Relaxed point defects in ScAsO4 (I41/amd)

Each is one defect in a periodic cell, named by the atoms that it adds and removes. Nearby atoms may have rearranged, and its site needn't be the most stable one. Unless it was free, the lattice is the bulk crystal's, which may come from another functional.

As in place of one O atom (As13O47Sc12, charge +1), loosely relaxed in r2SCAN:
72
Lattice="-6.7255 6.7255 0 -3.3627 3.3627 -9.1785 -10.0882 -3.3627 3.0595" pbc="T T T"
Sc -9.843 8.063 -8.629
As -6.782 5.034 -8.419
O -10.156 6.183 -8.003
As -4.414 3.335 -7.767
O -7.119 3.795 -7.306
O -6.662 6.285 -7.29
O -13.387 6.316 -7.239
Sc -6.9 1.655 -6.85
As -10.085 4.952 -6.849
O -8.863 8.307 -6.557
O -11.445 1.606 -6.458
O -8.922 1.602 -6.474
O -4.684 1.998 -6.383
O -17.953 4.979 -5.77
O -15.478 5.064 -5.753
O -11.352 4.97 -5.737
O -8.855 5.11 -5.713
As -10.179 1.653 -5.341
As -3.3 1.726 -5.348
Sc -13.414 5.016 -5.326
Sc -6.728 5.082 -5.338
O -13.444 2.862 -4.99
O -6.824 2.971 -4.95
O -13.439 7.172 -4.98
O -10.082 2.934 -4.253
O -3.231 3.003 -4.264
O -10.19 7.179 -4.269
O -10.198 0.406 -4.21
As -6.747 1.698 -3.839
Sc -16.778 5.032 -3.823
Sc -10.1 5.042 -3.824
As -13.465 1.745 -3.681
O -12.198 5.038 -3.416
O -14.704 5.055 -3.397
O -8.006 5.129 -3.421
O -5.474 5.056 -3.415
O -7.997 1.625 -2.71
O -5.468 1.706 -2.741
O -12.168 1.924 -2.595
O -14.699 2.001 -2.509
Sc -10.099 1.704 -2.285
Sc -3.395 1.686 -2.291
As -13.443 5.06 -2.275
As -6.739 5.085 -2.319
O -10.153 -0.399 -1.908
O -16.864 3.815 -1.919
O -10.065 3.799 -1.933
O -10.116 6.31 -1.848
O -6.71 3.735 -1.284
O -6.697 -0.396 -1.167
O -13.433 3.859 -1.092
O -6.686 6.297 -1.137
As -10.122 -1.658 -0.795
Sc -6.739 1.633 -0.803
As -10.096 5.011 -0.761
Sc -13.438 1.764 -0.733
O -8.814 1.684 -0.38
O -2.139 1.664 -0.385
O -4.645 1.793 -0.402
O -11.323 1.765 -0.326
O -8.854 -1.643 0.325
O -11.366 -1.701 0.351
O -8.829 4.873 0.362
O -11.357 4.989 0.369
As -10.049 1.742 0.765
Sc -13.465 5.019 0.76
O -13.368 0.415 1.144
O -6.735 0.343 1.201
O -13.452 2.936 1.185
O -10.073 0.458 1.866
Sc -10.096 -1.557 2.151
As -13.34 1.659 2.273

As in place of one O atom (As13O47Sc12, charge +3), loosely relaxed in r2SCAN:
72
Lattice="-6.7255 6.7255 0 -3.3627 3.3627 -9.1785 -10.0882 -3.3627 3.0595" pbc="T T T"
Sc -9.949 8.131 -8.615
As -6.794 5.174 -8.452
O -10.108 6.239 -7.996
As -4.788 3.467 -7.487
O -6.634 3.71 -7.416
O -13.36 6.271 -7.223
O -6.844 6.282 -7.21
As -10.094 4.971 -6.867
Sc -13.687 8.216 -6.831
O -8.976 8.496 -6.618
O -11.408 1.608 -6.488
O -8.924 1.674 -6.502
O -4.806 1.917 -6.354
O -18.018 4.975 -5.764
O -8.818 4.977 -5.762
O -15.526 5.024 -5.722
O -11.333 5.025 -5.732
As -10.153 1.673 -5.353
As -3.361 1.748 -5.351
Sc -13.425 5.003 -5.299
Sc -6.798 5.102 -5.257
O -13.365 2.928 -4.968
O -6.859 2.98 -4.963
O -13.525 7.158 -4.948
O -10.134 7.171 -4.305
O -10.146 0.433 -4.211
O -10.152 2.936 -4.234
O -3.293 3.006 -4.247
As -12.871 1.649 -3.94
As -6.772 1.713 -3.842
Sc -10.104 5.034 -3.813
Sc -16.802 5.093 -3.81
O -5.442 5.089 -3.486
O -12.198 5.032 -3.389
O -14.732 5.05 -3.407
O -7.971 5.164 -3.405
O -14.681 1.336 -3.142
O -5.471 1.701 -2.765
O -7.996 1.662 -2.682
O -12.186 2.111 -2.456
Sc -3.411 1.679 -2.364
As -13.476 5.025 -2.283
As -6.679 5.114 -2.318
Sc -10.073 1.742 -2.229
O -10.224 -0.379 -1.899
O -16.872 3.835 -1.917
O -9.988 3.833 -1.906
O -10.096 6.35 -1.847
O -6.66 3.769 -1.273
O -6.689 -0.433 -1.166
O -13.636 3.801 -1.126
O -6.67 6.306 -1.098
As -10.156 -1.638 -0.781
Sc -6.759 1.616 -0.822
As -10.086 5.058 -0.757
Sc -13.361 1.753 -0.683
O -8.803 1.691 -0.36
O -4.635 1.727 -0.407
O -11.311 1.751 -0.288
O -2.025 1.648 -0.179
O -8.884 -1.605 0.332
O -11.391 -1.703 0.38
O -11.357 4.963 0.358
O -8.816 4.994 0.392
Sc -13.504 5.026 0.73
As -10.034 1.697 0.787
O -13.378 0.387 1.188
O -6.717 0.379 1.163
O -13.441 2.927 1.193
O -10.075 0.436 1.892
Sc -10.067 -1.56 2.17
As -13.381 1.657 2.297

As in place of one O atom (As13O47Sc12, charge +5), loosely relaxed in r2SCAN:
72
Lattice="-6.7255 6.7255 0 -3.3627 3.3627 -9.1785 -10.0882 -3.3627 3.0595" pbc="T T T"
Sc -9.877 8.115 -8.636
As -6.748 5.185 -8.457
O -10.077 6.237 -8.014
As -4.71 3.486 -7.528
O -6.522 3.733 -7.397
O -13.333 6.3 -7.299
O -6.811 6.317 -7.245
As -10.067 4.985 -6.869
Sc -13.682 8.264 -6.816
O -8.957 8.506 -6.625
O -11.424 1.613 -6.416
O -8.935 1.732 -6.428
O -4.779 2.015 -6.357
O -8.787 4.954 -5.775
O -17.976 5.056 -5.774
O -15.471 5.086 -5.769
O -11.308 5.008 -5.747
As -3.34 1.722 -5.365
Sc -13.385 5.129 -5.418
As -10.181 1.699 -5.272
Sc -6.8 5.102 -5.249
O -13.442 7.198 -4.99
O -13.352 2.977 -4.884
O -6.832 2.995 -4.92
O -10.106 7.129 -4.343
O -10.07 0.432 -4.191
O -3.331 2.903 -4.171
O -10.183 2.949 -4.144
As -6.723 1.713 -3.828
Sc -10.037 5.037 -3.803
Sc -16.821 5.126 -3.816
O -12.159 5.125 -3.461
O -5.392 5.081 -3.471
O -14.721 5.221 -3.499
O -7.936 5.169 -3.391
As -13.324 2.431 -3.323
O -14.758 1.447 -3.082
O -12.173 1.426 -2.692
O -7.945 1.581 -2.668
O -5.449 1.601 -2.722
Sc -3.376 1.614 -2.353
As -13.461 5.185 -2.416
Sc -10.021 1.677 -2.252
As -6.64 5.097 -2.314
O -10.147 -0.415 -1.882
O -13.557 3.465 -1.888
O -16.8 3.813 -1.946
O -10.079 6.314 -1.862
O -10.01 3.797 -1.837
O -6.625 3.741 -1.279
O -6.629 6.285 -1.092
O -6.679 -0.62 -1.042
Sc -6.73 1.612 -0.801
As -16.816 5.039 -0.785
As -10.06 5.061 -0.726
Sc -13.338 1.502 -0.554
O -8.777 1.641 -0.373
O -4.593 1.657 -0.397
O -11.3 1.716 -0.334
O -1.961 1.623 -0.159
O -8.803 -1.742 0.322
O -11.333 -1.726 0.372
O -11.331 4.97 0.397
O -8.751 5.136 0.414
As -10.018 1.674 0.758
Sc -6.746 -1.65 0.923
O -13.403 2.934 1.106
O -13.365 0.373 1.245
O -6.706 0.392 1.158
O -10.049 0.423 1.891
Sc -10.039 -1.615 2.136
As -13.345 1.712 2.29

As in place of one O atom (As13O47Sc12, charge +7), loosely relaxed in r2SCAN:
72
Lattice="-6.7255 6.7255 0 -3.3627 3.3627 -9.1785 -10.0882 -3.3627 3.0595" pbc="T T T"
O -5.215 4.653 -8.944
Sc -9.774 8.074 -8.648
As -6.835 5.237 -8.386
O -10.025 6.223 -8.009
As -5.117 3.396 -7.604
O -6.813 3.746 -7.32
O -13.223 6.312 -7.305
O -6.704 6.353 -7.194
As -10.052 4.971 -6.868
Sc -13.793 8.16 -6.715
O -8.952 8.615 -6.685
O -4.772 2.017 -6.522
O -11.435 1.621 -6.397
O -8.982 1.742 -6.407
O -4.584 4.577 -6.373
O -17.898 4.98 -5.771
O -11.296 4.958 -5.752
O -15.412 5.178 -5.794
O -8.791 4.99 -5.746
As -3.329 1.8 -5.432
Sc -13.355 5.101 -5.415
As -10.212 1.727 -5.235
Sc -6.834 5.116 -5.17
O -13.353 2.937 -4.957
O -13.395 7.168 -4.951
O -6.803 2.968 -4.919
O -10.147 7.188 -4.438
O -10.072 0.46 -4.165
O -3.41 2.964 -4.232
O -10.18 2.974 -4.105
As -6.729 1.701 -3.807
Sc -10.038 5.061 -3.832
Sc -16.795 5.183 -3.793
O -5.392 5.081 -3.474
O -14.72 5.263 -3.512
As -13.289 2.355 -3.418
O -12.158 4.975 -3.427
O -7.933 5.21 -3.353
O -12.147 1.435 -2.675
O -7.948 1.568 -2.651
O -5.467 1.585 -2.694
Sc -3.426 1.675 -2.477
As -13.488 5.096 -2.417
As -6.619 5.107 -2.291
Sc -9.999 1.688 -2.227
O -13.731 3.341 -2.002
O -16.856 3.836 -1.928
O -10.14 6.382 -1.891
O -10.198 -0.397 -1.849
O -9.865 3.844 -1.783
O -6.628 3.735 -1.277
O -6.65 -0.717 -1.038
O -6.564 6.283 -1.044
As -10.138 -1.673 -0.76
Sc -6.74 1.578 -0.806
As -10.115 5.139 -0.769
Sc -13.297 1.556 -0.564
O -4.495 1.765 -0.473
O -8.754 1.595 -0.36
O -11.271 1.809 -0.34
O -8.831 -1.73 0.329
O -11.37 -1.729 0.424
O -11.279 4.967 0.431
O -8.684 5.397 0.395
As -10.001 1.685 0.759
Sc -6.78 -1.652 0.929
O -6.628 0.392 1.142
O -13.412 2.943 1.099
O -13.253 0.38 1.226
O -10.091 0.431 1.883
Sc -9.997 -1.598 2.125
As -13.285 1.718 2.277

As in place of one O atom (As13O47Sc12, charge -1), loosely relaxed in r2SCAN:
72
Lattice="-6.7255 6.7255 0 -3.3627 3.3627 -9.1785 -10.0882 -3.3627 3.0595" pbc="T T T"
Sc -10.022 8.11 -8.477
As -6.477 4.932 -8.406
As -4.217 3.72 -8.09
O -9.964 6.145 -8.02
O -6.637 6.238 -7.292
O -13.504 6.331 -7.278
O -7.012 3.764 -7.188
Sc -6.756 1.692 -6.84
As -10.05 4.947 -6.83
O -11.402 1.602 -6.464
O -8.864 1.65 -6.466
O -8.87 8.395 -6.534
O -11.402 8.028 -6.395
O -18.041 4.987 -5.765
O -15.538 5.008 -5.783
O -8.831 5.047 -5.68
O -11.323 5.084 -5.734
As -10.135 1.643 -5.351
Sc -6.706 5.047 -5.368
Sc -13.427 5.108 -5.36
As -10.111 8.356 -5.368
O -6.606 2.933 -4.92
O -13.27 3.151 -4.852
O -13.581 7.161 -4.927
O -3.441 2.963 -4.329
O -10.124 0.387 -4.226
O -10.103 2.924 -4.247
O -9.967 7.161 -4.172
Sc -16.809 4.969 -3.854
As -6.723 1.679 -3.796
Sc -10.07 5.066 -3.801
As -13.489 1.903 -3.717
O -7.985 4.929 -3.409
O -14.709 5.044 -3.374
O -5.469 5.083 -3.448
O -12.167 5.227 -3.381
O -5.452 1.579 -2.685
O -7.983 1.713 -2.685
O -12.172 1.768 -2.639
O -14.69 2.116 -2.505
Sc -10.088 1.682 -2.3
Sc -3.354 1.714 -2.274
As -6.705 4.993 -2.314
As -13.43 5.083 -2.275
O -10.052 -0.414 -1.921
O -16.925 3.789 -1.937
O -10.173 3.782 -1.928
O -9.942 6.3 -1.83
O -6.619 3.692 -1.214
O -6.726 6.231 -1.182
O -6.778 -0.405 -1.128
O -13.29 3.85 -1.123
Sc -13.448 1.73 -0.768
As -16.806 5.043 -0.821
As -10.086 5.001 -0.762
Sc -6.594 1.613 -0.73
O -8.774 1.756 -0.366
O -4.486 1.541 -0.321
O -11.314 1.651 -0.337
O -8.81 -1.76 0.292
O -11.326 -1.614 0.308
O -8.82 4.82 0.336
O -11.332 5.072 0.375
As -10.032 1.734 0.755
Sc -13.43 5.004 0.777
O -13.59 0.469 1.06
O -6.77 0.323 1.239
O -13.419 2.939 1.189
O -9.955 0.483 1.883
Sc -10.11 -1.573 2.158
As -13.432 1.639 2.269
O -12.235 -1.202 2.475

As in place of one O atom (As13O47Sc12, charge -3), loosely relaxed in r2SCAN:
72
Lattice="-6.7255 6.7255 0 -3.3627 3.3627 -9.1785 -10.0882 -3.3627 3.0595" pbc="T T T"
As -6.61 4.874 -8.491
Sc -10.101 8.148 -8.5
As -4.629 3.667 -7.985
O -10.065 6.163 -8.049
O -6.679 6.194 -7.338
O -13.54 6.335 -7.218
O -7.184 3.756 -7.127
Sc -6.815 1.693 -6.831
As -10.08 4.97 -6.847
O -11.412 1.61 -6.472
O -8.898 1.553 -6.48
O -8.884 8.34 -6.549
O -11.435 8 -6.302
O -18.074 5.005 -5.775
O -15.573 5.015 -5.83
O -11.331 5.075 -5.719
O -8.856 5.16 -5.716
Sc -6.694 4.98 -5.42
As -10.094 8.302 -5.351
As -10.157 1.603 -5.347
Sc -13.435 5.036 -5.342
O -6.714 2.864 -4.994
O -13.316 3.073 -4.931
O -13.606 7.104 -4.884
O -10.066 2.91 -4.28
O -3.297 2.918 -4.328
O -10.116 0.369 -4.19
O -9.966 7.132 -4.133
As -13.068 1.677 -3.862
Sc -16.814 4.907 -3.887
As -6.746 1.669 -3.817
Sc -9.978 5.039 -3.805
O -5.459 4.83 -3.676
O -7.945 4.905 -3.505
O -14.73 5.046 -3.428
O -12.17 5.146 -3.348
O -14.495 1.759 -2.754
O -5.449 1.643 -2.742
O -7.98 1.739 -2.676
O -12.069 2.109 -2.448
As -6.606 5.281 -2.415
Sc -3.345 1.767 -2.292
As -13.479 5.096 -2.287
Sc -10.093 1.699 -2.243
O -10.095 -0.42 -1.884
O -16.817 3.777 -1.93
O -10.08 3.81 -1.947
O -9.92 6.328 -1.791
O -6.801 -0.349 -1.181
O -6.662 3.885 -1.239
O -13.567 3.88 -1.118
Sc -13.502 1.727 -0.887
Sc -6.651 1.764 -0.817
As -16.805 5.028 -0.788
As -10.09 5.004 -0.76
O -4.611 1.64 -0.398
O -8.798 1.791 -0.372
O -11.333 1.652 -0.261
O -7.085 6.625 -0.322
O -11.333 -1.688 0.333
O -11.404 5.047 0.303
O -8.851 -1.681 0.368
O -8.916 4.666 0.399
As -10.034 1.781 0.78
Sc -13.496 5.022 0.776
O -13.643 0.495 1.01
O -6.766 0.329 1.248
O -13.528 2.952 1.162
O -9.869 0.526 1.877
As -13.483 1.644 2.23
Sc -10.222 -1.444 2.299
O -12.286 -1.087 2.447

As in place of one O atom (As13O47Sc12, charge +2, atomic moments summing to 0.8 μB), loosely relaxed in r2SCAN:
72
Lattice="-6.7255 6.7255 0 -3.3627 3.3627 -9.1785 -10.0882 -3.3627 3.0595" pbc="T T T"
Sc -10.009 8.188 -8.525
As -7.192 5.104 -8.334
O -10.044 6.237 -8.01
As -4.906 3.662 -7.744
O -6.604 3.585 -7.226
O -13.341 6.265 -7.224
O -6.767 6.3 -7.178
As -10.064 4.973 -6.874
Sc -13.613 8.227 -6.799
O -8.918 8.493 -6.59
O -11.377 1.626 -6.497
O -8.893 1.668 -6.494
O -11.449 8.438 -6.444
O -18.04 4.958 -5.782
O -11.319 5.018 -5.754
O -15.531 5.035 -5.725
O -8.8 4.974 -5.75
As -10.128 1.665 -5.35
As -3.387 1.718 -5.389
Sc -13.436 4.976 -5.309
Sc -6.744 5.091 -5.276
O -13.332 2.9 -5.005
O -6.834 2.958 -4.918
O -13.571 7.121 -4.941
O -3.344 2.995 -4.282
O -10.063 7.169 -4.287
O -10.131 0.426 -4.205
O -10.126 2.934 -4.236
As -12.879 1.604 -3.938
As -6.8 1.674 -3.839
Sc -10.091 5.048 -3.822
Sc -16.815 5.051 -3.805
O -5.433 5.077 -3.463
O -14.731 5.032 -3.401
O -12.199 5.015 -3.404
O -7.962 5.176 -3.403
O -14.642 1.369 -3.23
O -5.489 1.637 -2.797
O -8.01 1.651 -2.664
O -12.187 2.104 -2.463
Sc -3.431 1.713 -2.414
As -13.47 5.024 -2.285
As -6.685 5.124 -2.301
Sc -10.081 1.743 -2.229
O -10.234 -0.375 -1.866
O -16.856 3.832 -1.864
O -10.004 3.843 -1.926
O -10.145 6.369 -1.851
O -6.669 -0.429 -1.174
O -6.711 3.801 -1.243
O -13.625 3.805 -1.12
O -6.667 6.337 -1.096
Sc -6.727 1.649 -0.855
As -10.114 5.068 -0.776
As -10.165 -1.63 -0.746
Sc -13.348 1.746 -0.681
O -4.611 2.053 -0.651
O -8.783 1.684 -0.35
O -11.288 1.798 -0.306
O -2.165 1.484 0.105
O -8.828 5.019 0.338
O -11.389 -1.684 0.439
O -8.881 -1.583 0.356
O -11.361 4.97 0.361
Sc -13.489 5.021 0.744
As -10.022 1.705 0.783
O -13.262 0.429 1.13
O -6.674 0.386 1.146
O -13.456 2.932 1.202
O -10.108 0.434 1.88
Sc -10.048 -1.555 2.2
As -13.389 1.646 2.297

As in place of one O atom (As13O47Sc12, charge +4, atomic moments summing to 0.8 μB), loosely relaxed in r2SCAN:
72
Lattice="-6.7255 6.7255 0 -3.3627 3.3627 -9.1785 -10.0882 -3.3627 3.0595" pbc="T T T"
Sc -9.939 8.125 -8.611
As -6.747 5.163 -8.471
O -10.1 6.239 -7.981
As -4.63 3.608 -7.375
O -6.467 3.735 -7.398
O -13.373 6.289 -7.282
O -6.826 6.283 -7.241
As -10.09 4.958 -6.869
Sc -13.647 8.271 -6.842
O -8.943 8.508 -6.618
O -11.383 1.547 -6.494
O -8.902 1.719 -6.471
O -4.743 2.049 -6.339
O -8.81 4.939 -5.768
O -18.003 5.005 -5.76
O -15.495 4.998 -5.727
O -11.329 5.007 -5.734
Sc -13.408 5.069 -5.421
As -10.162 1.667 -5.334
As -3.306 1.736 -5.338
Sc -6.813 5.097 -5.25
O -13.317 2.787 -5.089
O -6.825 2.975 -4.954
O -13.437 7.162 -4.98
O -10.119 7.133 -4.335
O -10.057 0.409 -4.231
O -10.189 2.925 -4.205
O -3.281 2.938 -4.174
As -6.722 1.702 -3.844
Sc -10.055 5.016 -3.807
Sc -16.809 5.094 -3.818
O -5.414 5.082 -3.469
As -13.254 2.625 -3.411
O -14.703 5.049 -3.423
O -12.196 4.969 -3.414
O -7.948 5.143 -3.389
O -14.736 1.521 -3.032
O -12.194 1.52 -2.705
O -7.958 1.624 -2.698
O -5.439 1.658 -2.746
Sc -3.366 1.63 -2.333
Sc -10.045 1.682 -2.29
As -13.464 5.104 -2.279
As -6.652 5.098 -2.308
O -10.139 -0.414 -1.907
O -16.851 3.808 -1.94
O -10.023 3.792 -1.883
O -10.082 6.302 -1.882
O -13.494 3.713 -1.269
O -6.633 3.754 -1.264
O -6.667 -0.445 -1.108
O -6.645 6.293 -1.094
Sc -6.742 1.64 -0.813
As -16.824 5.05 -0.794
As -10.037 5.044 -0.749
Sc -13.346 1.604 -0.596
O -4.622 1.642 -0.381
O -11.302 1.72 -0.36
O -8.787 1.693 -0.393
O -2.019 1.662 -0.259
O -8.813 -1.694 0.304
O -11.339 -1.726 0.357
O -11.306 5 0.379
O -8.746 5.056 0.384
As -10.029 1.694 0.736
Sc -13.448 5.018 0.802
O -13.39 0.371 1.217
O -6.739 0.369 1.164
O -13.374 2.907 1.174
O -10.052 0.434 1.85
Sc -10.029 -1.612 2.141
As -13.366 1.661 2.312

As in place of one O atom (As13O47Sc12, charge +6, atomic moments summing to 0.8 μB), loosely relaxed in r2SCAN:
72
Lattice="-6.7255 6.7255 0 -3.3627 3.3627 -9.1785 -10.0882 -3.3627 3.0595" pbc="T T T"
O -5.23 4.779 -9.045
Sc -9.813 8.098 -8.632
As -6.811 5.191 -8.405
O -10.055 6.227 -8.016
As -4.891 3.446 -7.648
O -6.659 3.715 -7.368
O -13.262 6.315 -7.301
O -6.801 6.33 -7.218
As -10.052 4.978 -6.868
Sc -13.724 8.229 -6.766
O -8.956 8.549 -6.653
O -11.416 1.628 -6.417
O -8.951 1.718 -6.416
O -4.793 2.001 -6.435
O -17.93 5.004 -5.775
O -11.296 4.98 -5.751
O -8.783 4.969 -5.757
O -15.436 5.129 -5.775
As -3.358 1.759 -5.415
Sc -13.363 5.12 -5.411
As -10.191 1.71 -5.254
Sc -6.805 5.105 -5.211
O -13.42 7.189 -4.974
O -13.317 2.961 -4.915
O -6.834 2.987 -4.91
O -10.127 7.161 -4.392
O -10.098 0.442 -4.177
O -3.389 2.932 -4.214
O -10.169 2.957 -4.125
As -6.743 1.708 -3.818
Sc -10.033 5.048 -3.821
Sc -16.81 5.151 -3.801
O -5.386 5.078 -3.469
O -14.721 5.253 -3.503
As -13.329 2.386 -3.367
O -12.156 5.066 -3.443
O -7.928 5.202 -3.37
O -14.758 1.366 -3.224
O -12.179 1.434 -2.664
O -7.959 1.567 -2.657
O -5.473 1.599 -2.709
Sc -3.422 1.642 -2.45
As -13.472 5.146 -2.414
As -6.625 5.107 -2.299
Sc -10.023 1.681 -2.239
O -10.188 -0.408 -1.862
O -13.65 3.412 -1.942
O -16.817 3.825 -1.932
O -10.109 6.356 -1.876
O -9.941 3.823 -1.819
O -6.629 3.743 -1.273
O -6.591 6.289 -1.059
O -6.66 -0.66 -1.039
As -10.123 -1.679 -0.767
Sc -6.736 1.596 -0.804
As -10.097 5.103 -0.753
Sc -13.306 1.524 -0.562
O -4.528 1.716 -0.456
O -8.764 1.611 -0.366
O -11.28 1.773 -0.333
O -8.819 -1.724 0.325
O -11.356 -1.726 0.412
O -11.315 4.954 0.408
O -8.735 5.276 0.396
As -10.004 1.688 0.762
Sc -6.754 -1.657 0.921
O -13.411 2.927 1.104
O -13.276 0.362 1.238
O -6.64 0.391 1.15
O -10.074 0.435 1.892
Sc -9.996 -1.593 2.128
As -13.304 1.704 2.285

As in place of one O atom (As13O47Sc12, charge -2, atomic moments summing to 0.7 μB), loosely relaxed in r2SCAN:
72
Lattice="-6.7255 6.7255 0 -3.3627 3.3627 -9.1785 -10.0882 -3.3627 3.0595" pbc="T T T"
As -6.578 4.936 -8.463
Sc -10.044 8.116 -8.49
O -10.042 6.145 -8.055
As -4.663 3.58 -7.859
O -6.691 6.232 -7.321
O -7.156 3.762 -7.181
O -13.53 6.337 -7.243
As -10.08 4.946 -6.86
Sc -6.806 1.676 -6.837
O -8.887 8.368 -6.551
O -11.41 1.638 -6.467
O -8.89 1.573 -6.488
O -11.426 7.909 -6.304
O -18.056 4.994 -5.776
O -15.557 5.02 -5.827
O -11.334 5.037 -5.733
O -8.855 5.116 -5.728
As -10.145 1.62 -5.355
Sc -6.706 4.995 -5.384
Sc -13.433 5.054 -5.357
As -10.102 8.291 -5.355
O -6.67 2.872 -5.01
O -13.372 3.038 -4.98
O -13.618 7.115 -4.892
O -3.359 2.926 -4.354
O -10.067 2.909 -4.27
O -10.154 0.38 -4.207
O -9.93 7.131 -4.132
Sc -16.811 4.94 -3.876
As -13.219 1.734 -3.82
As -6.735 1.681 -3.824
Sc -9.991 5.033 -3.819
O -5.48 4.871 -3.601
O -7.96 4.865 -3.51
O -14.725 5.032 -3.432
O -12.177 5.126 -3.378
O -5.446 1.634 -2.737
O -7.973 1.748 -2.686
O -14.588 1.882 -2.697
O -12.102 2.039 -2.513
As -6.673 5.287 -2.381
Sc -10.083 1.701 -2.273
Sc -3.346 1.744 -2.292
As -13.471 5.088 -2.296
O -10.069 -0.413 -1.899
O -16.846 3.781 -1.925
O -10.103 3.799 -1.944
O -9.919 6.322 -1.796
O -6.79 -0.36 -1.189
O -6.663 3.886 -1.218
O -13.517 3.873 -1.121
Sc -13.528 1.728 -0.847
Sc -6.639 1.74 -0.813
As -16.806 5.039 -0.801
As -10.099 5.002 -0.766
O -4.562 1.622 -0.389
O -8.798 1.797 -0.387
O -11.34 1.672 -0.302
O -7.018 6.694 -0.146
O -11.327 -1.647 0.329
O -11.397 5.029 0.311
O -8.849 -1.702 0.359
O -8.897 4.752 0.393
As -10.046 1.784 0.751
Sc -13.477 5.018 0.759
O -13.594 0.478 1.022
O -6.773 0.324 1.213
O -13.531 2.947 1.165
O -9.9 0.529 1.855
Sc -10.157 -1.452 2.221
As -13.463 1.642 2.234
O -12.248 -1.15 2.467

As in place of one Sc atom (As13O48Sc11, charge +2), loosely relaxed in r2SCAN:
72
Lattice="-6.7255 6.7255 0 -3.3627 3.3627 -9.1785 -10.0882 -3.3627 3.0595" pbc="T T T"
As -6.762 5.044 -8.399
Sc -10.086 8.437 -8.413
O -10.189 6.325 -7.974
O -13.457 6.314 -7.3
O -6.764 6.296 -7.257
O -6.78 3.795 -7.249
As -10.244 5.05 -6.879
Sc -13.468 8.413 -6.937
O -11.365 1.694 -6.47
O -8.846 1.671 -6.477
O -11.362 8.438 -6.5
O -8.863 8.457 -6.514
O -17.913 5.036 -5.73
O -15.375 5.028 -5.686
O -11.546 5.036 -5.684
O -9.006 5.019 -5.734
As -3.386 1.692 -5.363
Sc -6.766 5.018 -5.356
As -10.103 1.677 -5.343
As -13.464 5.018 -5.19
O -13.463 0.574 -4.984
O -6.746 2.759 -4.972
O -13.465 3.11 -4.979
O -13.474 6.939 -4.992
O -10.101 7.138 -4.26
O -10.073 0.412 -4.222
O -10.118 2.934 -4.21
O -3.37 2.94 -4.223
As -6.733 1.541 -3.813
As -13.478 1.781 -3.81
Sc -16.863 5.039 -3.781
Sc -10.06 5.034 -3.785
O -14.67 5.024 -3.476
O -12.255 5.039 -3.485
O -7.964 5 -3.424
O -5.456 4.995 -3.436
O -7.989 1.579 -2.697
O -5.467 1.581 -2.713
O -14.746 1.742 -2.711
O -12.215 1.741 -2.706
Sc -10.1 1.669 -2.295
Sc -3.362 1.665 -2.291
As -13.459 5.029 -2.253
As -6.698 5.015 -2.291
O -10.078 -0.454 -1.897
O -16.835 3.76 -1.89
O -10.118 3.787 -1.891
O -10.114 6.292 -1.916
O -6.724 -0.436 -1.153
O -13.46 3.767 -1.159
O -6.694 3.768 -1.15
O -6.685 6.278 -1.158
Sc -13.443 1.654 -0.753
Sc -6.746 1.681 -0.752
As -16.823 5.021 -0.759
As -10.092 5.05 -0.767
O -11.351 1.645 -0.369
O -8.846 1.687 -0.377
O -4.656 1.671 -0.346
O -2.125 1.682 -0.335
O -8.823 5.082 0.348
O -11.35 -1.698 0.376
O -8.834 -1.7 0.363
O -11.353 5.062 0.36
Sc -6.732 -1.685 0.815
As -10.096 1.685 0.76
O -13.369 0.407 1.193
O -6.853 0.431 1.181
O -13.365 2.931 1.189
O -10.086 0.449 1.931
Sc -10.1 -1.689 2.25
As -13.317 1.671 2.3

As in place of one Sc atom (As13O48Sc11, charge +1, atomic moments summing to 0.9 μB), loosely relaxed in r2SCAN:
72
Lattice="-6.7255 6.7255 0 -3.3627 3.3627 -9.1785 -10.0882 -3.3627 3.0595" pbc="T T T"
As -6.747 5.036 -8.407
Sc -10.095 8.422 -8.412
O -10.138 6.314 -7.987
O -6.748 3.781 -7.271
O -13.46 6.314 -7.308
O -6.747 6.292 -7.274
As -10.155 5.045 -6.878
Sc -13.467 8.4 -6.911
O -11.362 1.686 -6.47
O -8.844 1.678 -6.475
O -11.365 8.422 -6.486
O -8.857 8.434 -6.494
O -8.895 5.024 -5.751
O -18.027 5.034 -5.745
O -15.515 5.028 -5.697
O -11.406 5.031 -5.695
As -3.385 1.682 -5.354
Sc -6.75 5.022 -5.355
As -10.102 1.675 -5.343
As -13.462 5.03 -5.201
O -13.467 0.493 -4.969
O -6.741 2.86 -4.957
O -13.471 3.014 -4.962
O -13.469 7.063 -4.968
O -10.089 0.412 -4.221
O -10.1 2.932 -4.211
O -3.372 2.933 -4.219
O -10.095 7.136 -4.243
As -6.733 1.624 -3.811
As -13.469 1.72 -3.812
Sc -16.86 5.035 -3.806
Sc -10.064 5.035 -3.808
O -12.237 5.042 -3.46
O -14.691 5.035 -3.45
O -7.977 5.021 -3.418
O -5.465 5.02 -3.426
O -7.992 1.634 -2.691
O -5.47 1.635 -2.7
O -14.73 1.699 -2.697
O -12.205 1.702 -2.701
Sc -10.098 1.672 -2.284
Sc -3.365 1.669 -2.288
As -13.46 5.036 -2.26
As -6.715 5.029 -2.29
O -10.084 -0.444 -1.891
O -16.826 3.768 -1.9
O -10.122 3.786 -1.893
O -10.119 6.292 -1.906
O -6.729 -0.428 -1.158
O -13.451 3.769 -1.165
O -6.715 3.775 -1.158
O -6.71 6.288 -1.16
Sc -13.449 1.657 -0.754
Sc -6.745 1.686 -0.753
As -16.82 5.022 -0.764
As -10.101 5.044 -0.764
O -11.355 1.661 -0.364
O -8.843 1.688 -0.369
O -4.646 1.671 -0.351
O -2.121 1.675 -0.354
O -11.352 -1.71 0.365
O -8.83 -1.713 0.356
O -11.36 5.053 0.364
O -8.833 5.062 0.35
Sc -6.734 -1.686 0.803
As -10.097 1.675 0.768
O -13.425 0.412 1.183
O -6.791 0.426 1.175
O -13.422 2.933 1.185
O -10.087 0.4 1.876
Sc -10.101 -1.69 2.267
As -13.407 1.672 2.302
